Relaxed structures: R-3c Ga2O3(0001) on P63/mmc BN(0001)

1 cell of Ga2O3(0001) on 4 of BN(0001), with [11-20] along [11-20]; the film is strained by +0.4% and +0.4% in the plane and −0.2% along its normal. The learned potential PET-MAD placed the film on the substrate, for up to three pairs of terminations. DFT then relaxed up to 6 Å on each side of the interface, with the rest of the substrate held and the rest of the film rigid, and the same atoms of each slab alone.

The strained slab of R-3c Ga2O3(0001) alone (16 Ga and 24 O atoms), relaxed in r2SCAN+rVV10:
40
Lattice="5.0046 0 0 -2.5023 4.3341 0 0 0 30.24" pbc="T T F"
Ga -1.256 3.615 7.22
O 2.079 0.846 7.303
O -0.317 2.112 7.302
O 1.977 3.553 7.303
Ga 3.749 0.726 8.179
Ga 1.246 2.17 8.536
O 0.293 0.728 9.53
O 2.972 2.066 9.53
O 0.473 3.717 9.529
Ga -1.257 3.615 10.394
Ga 3.748 0.726 10.944
O 2.013 0.595 11.776
O -0.502 2.293 11.776
O 2.226 3.622 11.776
Ga 1.246 2.171 12.588
Ga -1.257 3.615 13.183
O 0.485 0.856 14.002
O 2.764 2.169 14.002
O 0.487 3.487 14.001
Ga 3.748 0.726 14.822
Ga 1.246 2.17 15.414
O 2.229 0.726 16.235
O -0.496 2.041 16.235
O 2.005 3.744 16.234
Ga -1.257 3.615 17.053
Ga 3.748 0.726 17.648
O 0.487 0.598 18.466
O 2.988 2.3 18.467
O 0.262 3.614 18.467
Ga 1.245 2.171 19.295
Ga -1.258 3.615 19.858
O 2.023 0.832 20.713
O -0.301 2.166 20.712
O 2.015 3.513 20.713
Ga 3.747 0.726 21.707
Ga 1.244 2.17 22.063
O 0.305 0.783 22.943
O 2.915 2.051 22.943
O 0.513 3.677 22.944
Ga -1.257 3.615 23.069
